Relaxed structures: ScSeCl

One point defect at a time was put into a sheet of ScSeCl: Sc vacancy; Se vacancy; Cl-on-Se antisite. The perfect cell has 36 atoms. Its lattice was held, and the atoms relaxed.

A sheet of ScSeCl, relaxed in r2SCAN:
36
Lattice="5.3697 11.2727 0 -10.7395 0 0 0 0 18.5173" pbc="T T F"
Cl -5.37 1.879 6.52
Cl 0 1.879 6.52
Cl -5.37 5.636 6.52
Cl 0 5.636 6.52
Cl -5.37 9.394 6.52
Cl 0 9.394 6.52
Sc -5.37 0 8.185
Sc 0 0 8.185
Sc -5.37 3.758 8.185
Sc 0 3.758 8.185
Sc -5.37 7.515 8.185
Sc 0 7.515 8.185
Se -8.055 0 8.391
Se -2.685 0 8.391
Se -8.055 3.758 8.391
Se -2.685 3.758 8.391
Se -2.685 7.515 8.391
Se 2.685 7.515 8.391
Se -5.37 1.879 10.126
Se 0 1.879 10.126
Se -5.37 5.636 10.126
Se 0 5.636 10.126
Se -5.37 9.394 10.126
Se 0 9.394 10.126
Sc -8.055 1.879 10.333
Sc -2.685 1.879 10.333
Sc -2.685 5.636 10.333
Sc 2.685 5.636 10.333
Sc -2.685 9.394 10.333
Sc 2.685 9.394 10.333
Cl -8.055 0 11.997
Cl -2.685 0 11.997
Cl -8.055 3.758 11.997
Cl -2.685 3.758 11.997
Cl -2.685 7.515 11.997
Cl 2.685 7.515 11.997

A sheet of ScSeCl, relaxed in PBEsol:
36
Lattice="5.3188 11.1132 0 -10.6376 0 0 0 0 18.5173" pbc="T T F"
Cl -5.319 1.852 6.552
Cl 0 1.852 6.552
Cl -5.319 5.557 6.552
Cl 0 5.557 6.552
Cl -5.319 9.261 6.552
Cl 0 9.261 6.552
Sc -5.319 0 8.211
Sc 0 0 8.211
Sc -5.319 3.704 8.211
Sc 0 3.704 8.211
Sc -5.319 7.409 8.211
Sc 0 7.409 8.211
Se -7.978 0 8.366
Se -2.659 0 8.366
Se -7.978 3.704 8.366
Se -2.659 3.704 8.366
Se -2.659 7.409 8.366
Se 2.659 7.409 8.366
Se -5.319 1.852 10.151
Se 0 1.852 10.151
Se -5.319 5.557 10.151
Se 0 5.557 10.151
Se -5.319 9.261 10.151
Se 0 9.261 10.151
Sc -7.978 1.852 10.306
Sc -2.659 1.852 10.306
Sc -2.659 5.557 10.306
Sc 2.659 5.557 10.306
Sc -2.659 9.261 10.306
Sc 2.659 9.261 10.306
Cl -7.978 0 11.966
Cl -2.659 0 11.966
Cl -7.978 3.704 11.966
Cl -2.659 3.704 11.966
Cl -2.659 7.409 11.966
Cl 2.659 7.409 11.966

A neutral Sc vacancy in a sheet of ScSeCl, 36-atom cell, spin-polarized, relaxed in r2SCAN:
35
Lattice="5.3697 11.2727 0 -10.7395 0 0 0 0 18.5173" pbc="T T F"
Cl -5.09 5.639 6.446
Cl -0.279 5.639 6.446
Cl -5.528 1.879 6.5
Cl 0.158 1.879 6.499
Cl -5.448 9.385 6.518
Cl 0.078 9.385 6.519
Se -8.054 4.483 8.042
Se 2.685 6.874 7.98
Sc -5.286 7.479 8.111
Sc -0.083 7.479 8.111
Sc -5.352 0.033 8.229
Sc -0.017 0.033 8.228
Sc -5.302 3.746 8.159
Sc -0.067 3.745 8.159
Se -2.685 3.798 8.325
Se -2.685 7.644 8.44
Se 2.685 11.16 8.403
Se -2.685 11.075 8.465
Se -5.388 1.918 10.032
Se 0.018 1.917 10.032
Se -5.353 5.648 10.08
Se -0.016 5.648 10.08
Se -5.452 9.319 10.096
Se 0.082 9.318 10.097
Sc -2.685 1.933 10.233
Sc -2.685 5.646 10.354
Sc -8.054 5.528 10.583
Sc -2.685 9.442 10.624
Sc 2.685 9.6 10.559
Cl -2.685 3.751 11.953
Cl 2.685 7.571 11.984
Cl -2.685 0.152 12.091
Cl -8.054 3.821 12.067
Cl -2.685 7.402 12.086
Cl -2.685 11.056 12.228

A neutral Sc vacancy in a sheet of ScSeCl, 36-atom cell, spin-polarized, relaxed in PBEsol:
35
Lattice="5.3188 11.1132 0 -10.6376 0 0 0 0 18.5173" pbc="T T F"
Cl -5.499 1.854 6.529
Cl 0.18 1.854 6.528
Cl -5.057 5.555 6.468
Cl -0.261 5.555 6.468
Cl -5.431 9.251 6.541
Cl 0.113 9.252 6.541
Se 2.659 6.803 7.997
Se -7.978 4.418 8.053
Sc -5.241 7.38 8.119
Sc -0.078 7.38 8.119
Sc -10.611 0.03 8.247
Sc -5.345 0.03 8.248
Sc -5.259 3.693 8.172
Sc -0.06 3.693 8.172
Se -2.659 3.757 8.304
Se -2.659 7.524 8.416
Se 2.659 11.011 8.382
Se -2.66 10.911 8.454
Se -5.339 1.902 10.059
Se 0.021 1.902 10.059
Se -5.305 5.571 10.098
Se -0.013 5.571 10.098
Se -5.385 9.174 10.116
Se 0.066 9.174 10.116
Sc -2.659 1.898 10.212
Sc -2.659 5.573 10.338
Sc 2.659 9.449 10.503
Sc -7.978 5.454 10.573
Sc -2.659 9.334 10.593
Cl -2.659 3.694 11.926
Cl -2.659 0.137 12.045
Cl -7.978 3.721 12.011
Cl 2.659 7.467 11.971
Cl -2.659 7.306 12.054
Cl -2.66 10.901 12.229

A neutral Se vacancy in a sheet of ScSeCl, 36-atom cell, spin-polarized, relaxed in r2SCAN:
35
Lattice="5.3697 11.2727 0 -10.7395 0 0 0 0 18.5173" pbc="T T F"
Cl 0 1.879 6.539
Cl 0 5.705 6.479
Cl -5.37 9.325 6.479
Cl -5.37 1.879 6.552
Cl -5.37 5.618 6.553
Cl 0 9.412 6.553
Sc 0 3.847 8.083
Sc -5.37 11.184 8.083
Sc -5.37 0.018 8.227
Sc -5.37 3.74 8.227
Sc -5.37 7.478 8.227
Sc 0 7.552 8.227
Se -8.087 0.026 8.397
Se -2.653 0.026 8.397
Se -8.087 3.731 8.397
Se -2.653 3.731 8.397
Se -2.685 7.515 8.379
Se 2.685 7.515 8.379
Se 0 5.593 10.124
Se -5.37 9.437 10.124
Se -5.37 1.879 10.209
Se -5.37 5.62 10.189
Se 0 9.41 10.189
Sc -7.968 1.879 10.334
Sc -2.771 1.879 10.334
Sc -2.675 5.631 10.307
Sc 2.675 5.631 10.307
Sc -2.695 9.399 10.307
Sc 2.695 9.399 10.307
Cl -8.203 0.033 11.979
Cl -2.536 0.033 11.979
Cl -8.203 3.725 11.979
Cl -2.536 3.725 11.979
Cl -2.685 7.515 11.97
Cl 2.685 7.515 11.97

A neutral Se vacancy in a sheet of ScSeCl, 36-atom cell, spin-polarized, relaxed in PBEsol:
35
Lattice="5.3188 11.1132 0 -10.6376 0 0 0 0 18.5173" pbc="T T F"
Cl 0 5.638 6.504
Cl -5.319 9.18 6.504
Cl -5.319 1.852 6.586
Cl 0 1.852 6.578
Cl -5.319 5.532 6.585
Cl 0 9.285 6.585
Sc 0 3.814 8.098
Sc -5.319 11.004 8.098
Sc -5.319 0.019 8.256
Sc -5.319 3.685 8.256
Sc -5.319 7.363 8.258
Se -2.659 7.409 8.349
Se 2.659 7.409 8.349
Sc 0 7.455 8.258
Se -8.009 0.034 8.375
Se -2.629 0.034 8.375
Se -8.009 3.67 8.375
Se -2.629 3.67 8.375
Se 0 5.514 10.146
Se -5.319 9.304 10.146
Se -5.319 1.852 10.244
Se -5.319 5.539 10.22
Se 0 9.279 10.22
Sc -7.892 1.852 10.322
Sc -2.745 1.852 10.322
Sc -2.651 5.552 10.275
Sc 2.651 5.552 10.275
Sc -2.668 9.266 10.275
Sc 2.668 9.266 10.275
Cl -2.659 7.409 11.934
Cl 2.659 7.409 11.934
Cl -8.13 0.028 11.951
Cl -2.508 0.028 11.951
Cl -8.13 3.677 11.951
Cl -2.508 3.677 11.951

A neutral Cl-on-Se antisite in a sheet of ScSeCl, 36-atom cell, relaxed in r2SCAN:
36
Lattice="5.3697 11.2727 0 -10.7395 0 0 0 0 18.5173" pbc="T T F"
Cl 0 5.662 6.534
Cl -5.37 9.368 6.534
Cl -5.37 1.879 6.574
Cl 0 1.879 6.609
Cl -5.37 5.631 6.563
Cl 0 9.399 6.563
Sc -5.37 3.77 8.224
Sc 0 3.848 8.167
Sc -5.37 11.183 8.167
Sc 0 11.26 8.224
Sc -5.37 7.486 8.259
Se -2.685 7.515 8.347
Sc 0 7.544 8.259
Se 2.685 7.515 8.347
Se -8.068 0.019 8.358
Se -2.671 0.019 8.358
Se -8.068 3.738 8.358
Se -2.671 3.738 8.358
Cl 0 1.879 10.059
Se -5.37 1.879 10.205
Se -5.37 5.621 10.197
Se 0 5.614 10.165
Se -5.37 9.417 10.165
Se 0 9.41 10.197
Sc -7.98 1.879 10.302
Sc -2.759 1.879 10.302
Sc -2.683 5.641 10.291
Sc 2.683 5.641 10.291
Sc -2.687 9.39 10.291
Sc 2.687 9.39 10.291
Cl -8.143 0.029 11.957
Cl -2.597 0.029 11.957
Cl -8.143 3.728 11.957
Cl -2.597 3.728 11.957
Cl -2.685 7.515 11.964
Cl 2.685 7.515 11.964

A neutral Cl-on-Se antisite in a sheet of ScSeCl, 36-atom cell, relaxed in PBEsol:
36
Lattice="5.3188 11.1132 0 -10.6376 0 0 0 0 18.5173" pbc="T T F"
Cl -5.319 1.852 6.608
Cl 0 1.852 6.641
Cl -5.319 5.552 6.596
Cl 0 5.583 6.571
Cl -5.319 9.235 6.571
Cl 0 9.266 6.596
Sc 0 3.79 8.201
Sc -5.319 11.027 8.201
Se -7.99 0.02 8.331
Se -2.648 0.02 8.331
Se -7.99 3.685 8.331
Sc -5.319 3.717 8.252
Se -2.648 3.685 8.331
Sc -5.319 7.381 8.286
Se -2.659 7.409 8.32
Sc 0 7.437 8.286
Se 2.659 7.409 8.32
Sc 0 11.101 8.252
Cl 0 1.852 10.069
Se -5.319 1.852 10.231
Se -5.319 5.542 10.224
Se 0 5.536 10.194
Se -5.319 9.281 10.194
Se 0 9.276 10.224
Sc -7.91 1.852 10.274
Sc -2.728 1.852 10.274
Sc -2.658 5.561 10.262
Sc 2.658 5.561 10.262
Sc -2.661 9.257 10.262
Sc 2.661 9.257 10.262
Cl -8.065 0.028 11.924
Cl -2.572 0.028 11.924
Cl -8.065 3.677 11.924
Cl -2.572 3.677 11.924
Cl -2.659 7.409 11.929
Cl 2.659 7.409 11.929
